Relaxed structures: Pm-3m AuZn(100) on R-3m Sb2Te2Se(0001)

14 cells of AuZn(100) on 9 of Sb2Te2Se(0001), with [012] along [10-10]; the film is strained by +4.0% and −4.3% in the plane and +0.8% along its normal. The learned potential PET-MAD placed the film on the substrate, for up to three pairs of terminations. DFT then relaxed up to 6 Å on each side of the interface, with the rest of the substrate held and the rest of the film rigid, and the same atoms of each slab alone.

The interface (56 Au, 54 Sb, 27 Se, 54 Te and 56 Zn atoms), relaxed in r2SCAN+rVV10:
247
Lattice="0 7.273 0 -18.8958 -3.6365 0 0 0 53.76" pbc="T T F"
Te -16.791 -0.001 6.543
Te -12.592 -0.001 6.543
Te -8.393 -0.001 6.543
Te -4.194 -0.001 6.543
Te -18.891 3.635 6.543
Te -14.692 3.635 6.543
Te -10.493 3.635 6.543
Te -6.294 3.635 6.543
Te -2.095 3.635 6.543
Sb -16.793 -2.423 8.266
Sb -12.594 -2.423 8.266
Sb -18.892 1.214 8.266
Sb -14.693 1.214 8.266
Sb -10.494 1.213 8.266
Sb -6.295 1.214 8.266
Sb -2.096 1.214 8.266
Sb -8.395 4.85 8.266
Sb -4.195 4.85 8.266
Se -18.89 -1.21 10.063
Se -14.691 -1.21 10.063
Se -10.492 -1.21 10.063
Se -6.293 -1.21 10.063
Se -16.79 2.427 10.063
Se -12.591 2.427 10.063
Se -8.392 2.427 10.063
Se -4.193 2.427 10.063
Se -2.094 6.063 10.063
Sb -16.796 0 11.857
Sb -12.597 0 11.857
Sb -8.398 0 11.857
Sb -4.199 0 11.857
Sb 0 0 11.857
Sb -14.697 3.637 11.857
Sb -10.498 3.637 11.857
Sb -6.299 3.637 11.857
Sb -2.099 3.636 11.857
Te -16.796 -2.424 13.591
Te -12.597 -2.424 13.591
Te -14.697 1.212 13.591
Te -10.498 1.212 13.591
Te -6.299 1.212 13.591
Te -2.099 1.212 13.591
Te -8.398 4.849 13.591
Te -4.199 4.849 13.591
Te 0 4.849 13.591
Te -14.697 -1.212 16.7
Te -10.498 -1.212 16.7
Te -6.299 -1.212 16.7
Te -16.796 2.424 16.7
Te -12.597 2.424 16.7
Te -8.398 2.424 16.7
Te -4.199 2.424 16.7
Te 0 2.424 16.7
Te -2.099 6.061 16.7
Sb -16.796 0 18.434
Sb -12.597 0 18.434
Sb -8.398 0 18.434
Sb -4.199 0 18.434
Sb 0 0 18.434
Sb -14.697 3.637 18.434
Sb -10.498 3.637 18.434
Sb -6.299 3.637 18.434
Sb -2.099 3.636 18.434
Se -16.796 -2.424 20.216
Se -12.597 -2.424 20.216
Se -14.697 1.212 20.216
Se -10.498 1.212 20.216
Se -6.299 1.212 20.216
Se -2.099 1.212 20.216
Se -8.398 4.849 20.216
Se -4.199 4.849 20.216
Se 0 4.849 20.216
Sb -14.697 -1.212 21.997
Sb -10.498 -1.212 21.997
Sb -6.299 -1.212 21.997
Sb -16.796 2.424 21.997
Sb -12.597 2.424 21.997
Sb -8.398 2.424 21.997
Sb -4.199 2.424 21.997
Sb 0 2.424 21.997
Sb -2.099 6.061 21.997
Te -16.796 0 23.731
Te -12.597 0 23.731
Te -8.398 0 23.731
Te -4.199 0 23.731
Te 0 0 23.731
Te -14.697 3.637 23.731
Te -10.498 3.637 23.731
Te -6.299 3.637 23.731
Te -2.099 3.636 23.731
Te -16.796 -2.424 26.84
Te -12.597 -2.424 26.84
Te -14.697 1.212 26.84
Te -10.498 1.212 26.84
Te -6.299 1.212 26.84
Te -2.099 1.212 26.84
Te -8.398 4.849 26.84
Te -4.199 4.849 26.84
Te 0 4.849 26.84
Sb -14.697 -1.212 28.575
Sb -10.498 -1.212 28.575
Sb -6.299 -1.212 28.575
Sb -16.796 2.424 28.575
Sb -12.597 2.424 28.575
Sb -8.398 2.424 28.575
Sb -4.199 2.424 28.575
Sb 0 2.424 28.575
Sb -2.099 6.061 28.575
Se -8.406 0.016 30.309
Se -12.588 0.02 30.413
Se -4.199 -0.031 30.403
Se -10.527 3.569 30.372
Se -14.729 3.676 30.415
Se -6.27 3.678 30.411
Se -2.12 3.651 30.352
Se -18.851 -3.621 30.468
Se -16.828 -0.048 30.471
Sb -4.186 4.85 32.035
Sb -16.785 -2.522 32.059
Sb -10.558 1.262 32.053
Sb -6.325 1.293 32.119
Sb -12.585 -2.34 32.225
Sb -18.841 1.164 32.238
Sb -14.748 1.157 32.225
Sb -2.137 1.169 32.242
Sb -8.468 4.912 32.211
Te -6.325 -1.181 33.812
Te -12.595 2.422 33.844
Te -8.42 2.468 33.898
Te -4.256 2.432 33.987
Te -0.043 2.393 34.007
Te -14.654 -1.272 34.058
Te -10.457 -1.196 34.118
Te -16.792 2.316 34.143
Te -2.106 6.066 34.085
Zn -15.178 4.053 36.145
Zn -3.657 4.345 36.184
Zn -16.239 0.596 36.309
Zn -0.053 6.049 36.342
Zn -17.514 -1.845 36.442
Zn -2.701 0.162 36.44
Zn -9.352 0.261 36.361
Zn -5.135 1.278 36.405
Zn -1.342 3.111 36.36
Zn -8.135 3.431 36.427
Zn -10.709 4.506 36.405
Zn -6.869 -1.235 36.465
Zn -13.6 -0.323 36.52
Zn -12.112 2.024 36.498
Au -5.827 3.684 37.445
Au -14.436 1.94 37.529
Au -12.99 4.5 37.528
Au -7.332 1.138 37.696
Au -4.647 6.326 37.706
Au -0.662 0.919 37.82
Au -11.414 -0.27 37.878
Au -18.264 0.303 37.871
Au -10.03 2.409 37.904
Au -16.987 3.191 37.903
Au -3.268 2.312 37.963
Au -1.954 5.237 38.003
Au -8.842 5.441 37.986
Au -15.514 -1.314 38.079
Zn -12.283 2.103 39.312
Zn -6.722 -1.057 39.401
Zn -2.716 0.125 39.441
Zn -16.171 0.958 39.386
Zn -7.941 3.24 39.377
Zn -10.932 4.795 39.417
Zn -17.619 -1.995 39.528
Zn -13.409 -0.879 39.542
Zn -9.341 0.371 39.499
Zn -5.417 1.782 39.459
Zn -1.289 3.053 39.544
Zn -14.803 3.667 39.505
Zn -4.068 4.482 39.501
Zn -18.883 2.383 39.573
Au -10.109 2.66 40.925
Au -4.728 -0.443 40.984
Au -11.444 -0.093 41.031
Au -18.17 0.158 41.029
Au -0.705 0.875 41.049
Au -14.148 1.342 40.988
Au -6.089 4.023 41.036
Au -8.769 5.42 40.982
Au -15.523 -1.431 41.051
Au -7.395 1.099 41.064
Au -3.373 2.369 41.051
Au -16.833 2.995 41.076
Au -12.796 4.186 41.092
Au -2.037 5.26 41.068
Zn -17.535 -2.123 42.597
Zn -6.737 -1.084 42.597
Zn -13.486 -0.824 42.597
Zn -2.688 0.215 42.597
Zn -9.437 0.475 42.597
Zn -16.185 0.734 42.597
Zn -5.388 1.773 42.597
Zn -12.136 2.033 42.597
Zn -18.885 2.293 42.597
Zn -1.339 3.072 42.597
Zn -8.087 3.332 42.597
Zn -14.835 3.591 42.597
Zn -4.038 4.63 42.597
Zn -10.786 4.89 42.597
Au -15.512 -1.472 44.159
Au -4.715 -0.433 44.159
Au -11.463 -0.173 44.159
Au -18.212 0.087 44.159
Au -0.665 0.866 44.159
Au -7.414 1.126 44.159
Au -14.162 1.385 44.159
Au -3.365 2.424 44.159
Au -10.113 2.684 44.159
Au -16.862 2.944 44.159
Au -6.064 3.983 44.159
Au -12.813 4.242 44.159
Au -2.015 5.282 44.159
Au -8.764 5.541 44.159
Zn -17.537 -2.129 45.823
Zn -6.739 -1.09 45.823
Zn -13.488 -0.83 45.823
Zn -2.69 0.209 45.823
Zn -9.439 0.468 45.823
Zn -16.187 0.728 45.823
Zn -5.39 1.767 45.823
Zn -12.138 2.027 45.823
Zn -18.887 2.287 45.823
Zn -1.341 3.066 45.823
Zn -8.089 3.326 45.823
Zn -14.838 3.585 45.823
Zn -4.04 4.624 45.823
Zn -10.788 4.884 45.823
Au -15.514 -1.481 47.261
Au -4.716 -0.442 47.261
Au -11.465 -0.182 47.261
Au -18.213 0.077 47.261
Au -0.667 0.857 47.261
Au -7.415 1.116 47.261
Au -14.164 1.376 47.261
Au -3.366 2.415 47.261
Au -10.115 2.675 47.261
Au -16.863 2.935 47.261
Au -6.066 3.974 47.261
Au -12.814 4.233 47.261
Au -2.017 5.272 47.261
Au -8.765 5.532 47.261

The strained slab of Pm-3m AuZn(100) alone (56 Au and 56 Zn atoms), relaxed in r2SCAN+rVV10:
112
Lattice="0 7.273 0 -18.8958 -3.6365 0 0 0 25.6" pbc="T T F"
Zn -11.875 0.153 6.979
Zn -13.667 -1.567 7.424
Zn -18.289 -1.509 7.513
Au -16.013 -2.6 7.632
Zn -1.65 0.94 7.574
Zn -13.974 3.079 7.593
Zn -10.952 5.135 7.55
Zn -1.539 3.502 7.656
Au -11.381 2.58 7.766
Au -3.986 -0.062 7.946
Zn -9.581 0.787 7.865
Zn -5.466 1.987 7.934
Zn -16.013 -0.121 8.001
Zn -4.057 4.655 8.031
Zn -6.387 -0.727 8.055
Zn -18.308 3.206 8.073
Zn -8.923 3.336 8.254
Au -13.71 0.775 8.714
Au -1.754 5.814 8.752
Au -8.769 -1.445 8.856
Au -16.082 2.305 8.996
Au -6.385 4.136 9.008
Au -18.294 0.576 9.083
Au -7.529 1.312 9.293
Au -3.284 2.416 9.259
Au -12.712 4.325 9.536
Au -11.351 -0.37 9.688
Au -0.48 1.393 9.948
Zn -16.88 -2.576 10.265
Zn -2.844 0.164 10.64
Zn -12.123 1.986 10.676
Zn -1.459 3.68 10.691
Zn -10.43 4.621 10.711
Zn -4.144 4.697 10.736
Zn -6.775 -1.083 10.77
Zn -13.684 -0.851 10.835
Zn -16.171 0.505 10.831
Zn -5.404 1.858 10.824
Zn -8.085 3.362 10.902
Zn -14.734 3.467 10.919
Zn -0.042 6.109 10.86
Zn -9.338 0.429 10.97
Au -4.754 -0.393 12.308
Au -3.31 2.433 12.329
Au -10.151 2.603 12.347
Au -15.614 -1.548 12.359
Au -18.253 0.09 12.387
Au -7.36 1.124 12.444
Au -14.145 1.341 12.373
Au -16.855 2.885 12.389
Au -6.032 4.01 12.425
Au -12.746 4.277 12.441
Au -2.118 5.44 12.414
Au -11.504 -0.152 12.508
Au -8.739 5.534 12.462
Au -0.672 0.876 12.587
Zn -17.538 -2.121 13.966
Zn -6.74 -1.082 13.966
Zn -13.489 -0.822 13.966
Zn -2.691 0.217 13.966
Zn -9.439 0.476 13.966
Zn -16.188 0.736 13.966
Zn -5.39 1.775 13.966
Zn -12.139 2.035 13.966
Zn -18.887 2.295 13.966
Zn -1.341 3.074 13.966
Zn -8.09 3.334 13.966
Zn -14.838 3.593 13.966
Zn -4.041 4.632 13.966
Zn -10.789 4.892 13.966
Au -15.515 -1.47 15.528
Au -4.717 -0.431 15.528
Au -11.466 -0.172 15.528
Au -18.214 0.088 15.528
Au -0.668 0.868 15.528
Au -7.417 1.127 15.528
Au -14.165 1.387 15.528
Au -3.368 2.426 15.528
Au -10.116 2.686 15.528
Au -16.865 2.946 15.528
Au -6.067 3.985 15.528
Au -12.816 4.244 15.528
Au -2.018 5.283 15.528
Au -8.766 5.543 15.528
Zn -17.54 -2.127 17.192
Zn -6.742 -1.088 17.192
Zn -13.491 -0.828 17.192
Zn -2.693 0.21 17.192
Zn -9.441 0.47 17.192
Zn -16.19 0.73 17.192
Zn -5.392 1.769 17.192
Zn -12.141 2.029 17.192
Zn -18.889 2.288 17.192
Zn -1.343 3.068 17.192
Zn -8.092 3.327 17.192
Zn -14.84 3.587 17.192
Zn -4.043 4.626 17.192
Zn -10.791 4.886 17.192
Au -15.516 -1.479 18.63
Au -4.719 -0.44 18.63
Au -11.467 -0.181 18.63
Au -18.216 0.079 18.63
Au -0.67 0.858 18.63
Au -7.418 1.118 18.63
Au -14.167 1.378 18.63
Au -3.369 2.417 18.63
Au -10.118 2.677 18.63
Au -16.866 2.936 18.63
Au -6.068 3.975 18.63
Au -12.817 4.235 18.63
Au -2.019 5.274 18.63
Au -8.768 5.534 18.63

The interface (56 Au, 54 Sb, 27 Se, 54 Te and 56 Zn atoms), relaxed in r2SCAN+rVV10:
247
Lattice="0 7.273 0 -18.8958 -3.6365 0 0 0 56" pbc="T T F"
Te -16.791 -0.001 7.616
Te -12.592 -0.001 7.616
Te -8.393 -0.001 7.616
Te -4.194 -0.001 7.616
Te -18.891 3.635 7.616
Te -14.692 3.635 7.616
Te -10.493 3.635 7.616
Te -6.294 3.635 7.616
Te -2.095 3.635 7.616
Sb -16.793 -2.423 9.339
Sb -12.594 -2.423 9.339
Sb -18.892 1.214 9.339
Sb -14.693 1.214 9.339
Sb -10.494 1.213 9.339
Sb -6.295 1.214 9.339
Sb -2.096 1.214 9.339
Sb -8.395 4.85 9.339
Sb -4.195 4.85 9.339
Se -18.89 -1.21 11.136
Se -14.691 -1.21 11.136
Se -10.492 -1.21 11.136
Se -6.293 -1.21 11.136
Se -16.79 2.427 11.136
Se -12.591 2.427 11.136
Se -8.392 2.427 11.136
Se -4.193 2.427 11.136
Se -2.094 6.063 11.136
Sb -16.796 0 12.929
Sb -12.597 0 12.929
Sb -8.398 0 12.929
Sb -4.199 0 12.929
Sb 0 0 12.929
Sb -14.697 3.637 12.929
Sb -10.498 3.637 12.929
Sb -6.299 3.637 12.929
Sb -2.099 3.636 12.929
Te -16.796 -2.424 14.664
Te -12.597 -2.424 14.664
Te -14.697 1.212 14.664
Te -10.498 1.212 14.664
Te -6.299 1.212 14.664
Te -2.099 1.212 14.664
Te -8.398 4.849 14.664
Te -4.199 4.849 14.664
Te 0 4.849 14.664
Te -14.697 -1.212 17.773
Te -10.498 -1.212 17.773
Te -6.299 -1.212 17.773
Te -16.796 2.424 17.773
Te -12.597 2.424 17.773
Te -8.398 2.424 17.773
Te -4.199 2.424 17.773
Te 0 2.424 17.773
Te -2.099 6.061 17.773
Sb -16.796 0 19.507
Sb -12.597 0 19.507
Sb -8.398 0 19.507
Sb -4.199 0 19.507
Sb 0 0 19.507
Sb -14.697 3.637 19.507
Sb -10.498 3.637 19.507
Sb -6.299 3.637 19.507
Sb -2.099 3.636 19.507
Se -16.796 -2.424 21.288
Se -12.597 -2.424 21.288
Se -14.697 1.212 21.288
Se -10.498 1.212 21.288
Se -6.299 1.212 21.288
Se -2.099 1.212 21.288
Se -8.398 4.849 21.288
Se -4.199 4.849 21.288
Se 0 4.849 21.288
Sb -14.697 -1.212 23.07
Sb -10.498 -1.212 23.07
Sb -6.299 -1.212 23.07
Sb -16.796 2.424 23.07
Sb -12.597 2.424 23.07
Sb -8.398 2.424 23.07
Sb -4.199 2.424 23.07
Sb 0 2.424 23.07
Sb -2.099 6.061 23.07
Te -16.796 0 24.804
Te -12.597 0 24.804
Te -8.398 0 24.804
Te -4.199 0 24.804
Te 0 0 24.804
Te -14.697 3.637 24.804
Te -10.498 3.637 24.804
Te -6.299 3.637 24.804
Te -2.099 3.636 24.804
Te -16.796 -2.424 27.913
Te -12.597 -2.424 27.913
Te -14.697 1.212 27.913
Te -10.498 1.212 27.913
Te -6.299 1.212 27.913
Te -2.099 1.212 27.913
Te -8.398 4.849 27.913
Te -4.199 4.849 27.913
Te 0 4.849 27.913
Sb -14.697 -1.212 29.648
Sb -10.498 -1.212 29.648
Sb -6.299 -1.212 29.648
Sb -16.796 2.424 29.648
Sb -12.597 2.424 29.648
Sb -8.398 2.424 29.648
Sb -4.199 2.424 29.648
Sb 0 2.424 29.648
Sb -2.099 6.061 29.648
Se -16.771 0.026 31.434
Se -12.588 0.01 31.435
Se -4.19 0.01 31.437
Se -2.107 3.589 31.412
Se -6.338 3.659 31.445
Se -0.019 7.268 31.379
Se -8.433 -0.041 31.491
Se -14.684 3.626 31.452
Se -10.472 3.646 31.519
Sb -2.131 1.256 33.147
Sb -16.796 -2.377 33.211
Sb -14.664 1.2 33.166
Sb -8.416 4.79 33.214
Sb -4.203 4.931 33.235
Sb -0.049 4.872 33.231
Sb -10.464 1.169 33.317
Sb -6.338 1.182 33.281
Sb -12.592 4.788 33.292
Te -16.808 2.428 34.889
Te -4.209 2.449 34.919
Te -14.752 -1.22 35.012
Te -0.026 2.434 34.977
Te -6.252 6.056 35.04
Te -2.094 6.075 35.033
Te -10.521 -1.245 35.098
Te -8.366 2.346 35.145
Te -12.608 2.433 35.111
Au -12.006 -0.312 37.472
Au -1.006 0.513 37.467
Au -7.777 0.601 37.525
Au -10.537 2.523 37.529
Au -6.446 3.545 37.514
Au -13.291 4.079 37.528
Au -2.382 4.71 37.533
Au -9.081 5.159 37.525
Au -15.99 -1.676 37.57
Au -4.968 -0.819 37.556
Au -18.559 -0.098 37.555
Au -14.583 1.216 37.571
Au -3.639 1.895 37.572
Au -17.333 2.747 37.582
Zn -9.896 0.214 38.915
Zn -11.216 4.707 38.947
Zn -17.965 -2.385 39.049
Zn -13.892 -1.069 39.041
Zn -2.982 -0.216 39.039
Zn -5.781 1.406 38.979
Zn -12.518 1.775 39.035
Zn -1.665 2.662 39.038
Zn -8.472 2.976 39.018
Zn -15.258 3.367 39.028
Zn -4.442 4.232 38.994
Zn -0.429 5.632 39.037
Zn -7.074 5.776 39.008
Zn -16.567 0.5 39.054
Au -5.121 -0.765 40.633
Au -7.837 0.827 40.611
Au -3.783 2.109 40.623
Au -17.25 2.646 40.644
Au -13.168 3.895 40.636
Au -9.181 5.255 40.617
Au -15.883 -1.745 40.666
Au -11.815 -0.48 40.651
Au -18.603 -0.246 40.669
Au -1.052 0.537 40.709
Au -14.524 1.066 40.694
Au -10.496 2.386 40.666
Au -6.465 3.662 40.683
Au -2.415 4.954 40.664
Zn -17.904 -2.442 42.235
Zn -7.15 -1.375 42.2
Zn -13.846 -1.161 42.217
Zn -3.107 -0.086 42.22
Zn -9.816 0.167 42.225
Zn -16.582 0.448 42.227
Zn -5.788 1.436 42.2
Zn -12.507 1.712 42.235
Zn -1.752 2.763 42.221
Zn -8.488 3.037 42.224
Zn -15.222 3.297 42.209
Zn -4.431 4.312 42.226
Zn -11.173 4.585 42.219
Zn -0.37 5.595 42.225
Au -15.901 -1.785 43.781
Au -5.103 -0.746 43.781
Au -11.851 -0.486 43.781
Au -18.6 -0.226 43.781
Au -1.054 0.553 43.781
Au -7.802 0.813 43.781
Au -14.551 1.073 43.781
Au -3.753 2.112 43.781
Au -10.502 2.371 43.781
Au -17.25 2.631 43.781
Au -6.453 3.67 43.781
Au -13.201 3.93 43.781
Au -2.404 4.969 43.781
Au -9.152 5.229 43.781
Zn -17.926 -2.432 45.339
Zn -13.877 -1.134 45.339
Zn -3.079 -0.095 45.339
Zn -9.827 0.165 45.339
Zn -16.576 0.425 45.339
Zn -5.778 1.464 45.339
Zn -12.527 1.724 45.339
Zn -1.729 2.763 45.339
Zn -8.478 3.022 45.339
Zn -15.226 3.282 45.339
Zn -4.429 4.321 45.339
Zn -11.177 4.581 45.339
Zn -0.379 5.62 45.339
Zn -7.128 5.88 45.339
Au -15.9 -1.788 46.961
Au -5.102 -0.749 46.961
Au -11.851 -0.489 46.961
Au -18.599 -0.229 46.961
Au -1.053 0.55 46.961
Au -7.802 0.81 46.961
Au -14.55 1.069 46.961
Au -3.753 2.108 46.961
Au -10.501 2.368 46.961
Au -17.25 2.628 46.961
Au -6.452 3.667 46.961
Au -13.201 3.927 46.961
Au -2.403 4.966 46.961
Au -9.152 5.225 46.961
Zn -17.925 -2.435 48.379
Zn -13.876 -1.136 48.379
Zn -3.078 -0.097 48.379
Zn -9.827 0.163 48.379
Zn -16.575 0.422 48.379
Zn -5.777 1.461 48.379
Zn -12.526 1.721 48.379
Zn -1.728 2.76 48.379
Zn -8.477 3.02 48.379
Zn -15.225 3.28 48.379
Zn -4.428 4.318 48.379
Zn -11.176 4.578 48.379
Zn -0.379 5.617 48.379
Zn -7.127 5.877 48.379

The strained slab of Pm-3m AuZn(100) alone (56 Au and 56 Zn atoms), relaxed in r2SCAN+rVV10:
112
Lattice="0 7.273 0 -18.8958 -3.6365 0 0 0 24" pbc="T T F"
Au -5.361 -0.67 6.595
Au -14.333 0.259 6.632
Au -18.869 0.57 6.583
Au -7.924 0.669 6.573
Au -10.465 2.091 6.556
Au -3.922 2.875 6.615
Au -12.903 3.725 6.579
Au -6.51 3.992 6.627
Au -15.497 -2.287 6.71
Au -11.707 -0.853 6.679
Au -9.069 5.239 6.659
Au -1.037 0.477 6.751
Au -17.378 2.962 6.848
Au -2.588 5.395 6.761
Zn -17.917 -1.742 7.38
Zn -3.377 0.508 7.693
Zn -14.976 2.608 7.661
Zn -16.592 0.481 7.825
Zn -5.869 1.659 7.798
Zn -1.697 2.807 7.855
Zn -8.467 2.937 7.923
Zn -12.493 1.466 7.977
Zn -10.987 4.307 8.118
Zn -9.836 0.068 8.192
Zn -7.179 -1.313 8.311
Zn -4.533 4.694 8.33
Zn -13.69 -1.528 8.354
Zn -0.467 5.864 8.451
Au -16.081 -1.655 9.605
Au -5.074 -0.375 9.703
Au -18.608 -0.269 9.721
Au -1.192 0.794 9.706
Au -7.791 0.923 9.734
Au -17.053 2.506 9.73
Au -13.166 3.566 9.671
Au -6.513 3.608 9.728
Au -11.842 -0.437 9.843
Au -14.539 0.966 9.803
Au -3.809 2.233 9.76
Au -10.45 2.276 9.776
Au -2.353 4.752 9.825
Au -9.17 5.139 9.839
Zn -17.92 -2.553 11.21
Zn -13.915 -1.305 11.21
Zn -0.356 5.726 11.227
Zn -3.031 -0.175 11.279
Zn -9.775 0.12 11.343
Zn -16.592 0.391 11.341
Zn -15.23 3.41 11.278
Zn -4.504 4.451 11.272
Zn -11.249 4.557 11.288
Zn -7.079 5.905 11.261
Zn -5.788 1.532 11.384
Zn -12.519 1.678 11.393
Zn -1.717 2.737 11.397
Zn -8.486 3.017 11.378
Au -15.902 -1.784 12.874
Au -5.104 -0.745 12.874
Au -11.853 -0.485 12.874
Au -18.602 -0.225 12.874
Au -1.055 0.554 12.874
Au -7.804 0.814 12.874
Au -14.552 1.073 12.874
Au -3.755 2.112 12.874
Au -10.503 2.372 12.874
Au -17.252 2.632 12.874
Au -6.454 3.671 12.874
Au -13.203 3.931 12.874
Au -2.405 4.97 12.874
Au -9.154 5.229 12.874
Zn -17.927 -2.432 14.432
Zn -13.878 -1.133 14.432
Zn -3.08 -0.094 14.432
Zn -9.829 0.166 14.432
Zn -16.577 0.426 14.432
Zn -5.78 1.465 14.432
Zn -12.528 1.724 14.432
Zn -1.731 2.764 14.432
Zn -8.479 3.023 14.432
Zn -15.228 3.283 14.432
Zn -4.43 4.322 14.432
Zn -11.179 4.582 14.432
Zn -0.381 5.621 14.432
Zn -7.13 5.88 14.432
Au -15.902 -1.787 16.054
Au -5.104 -0.748 16.054
Au -11.852 -0.488 16.054
Au -18.601 -0.229 16.054
Au -1.055 0.551 16.054
Au -7.803 0.811 16.054
Au -14.552 1.07 16.054
Au -3.754 2.109 16.054
Au -10.503 2.369 16.054
Au -17.251 2.629 16.054
Au -6.454 3.668 16.054
Au -13.202 3.927 16.054
Au -2.405 4.966 16.054
Au -9.153 5.226 16.054
Zn -17.926 -2.434 17.472
Zn -13.877 -1.135 17.472
Zn -3.079 -0.096 17.472
Zn -9.828 0.163 17.472
Zn -16.577 0.423 17.472
Zn -5.779 1.462 17.472
Zn -12.527 1.722 17.472
Zn -1.73 2.761 17.472
Zn -8.478 3.021 17.472
Zn -15.227 3.28 17.472
Zn -4.429 4.319 17.472
Zn -11.178 4.579 17.472
Zn -0.38 5.618 17.472
Zn -7.129 5.878 17.472
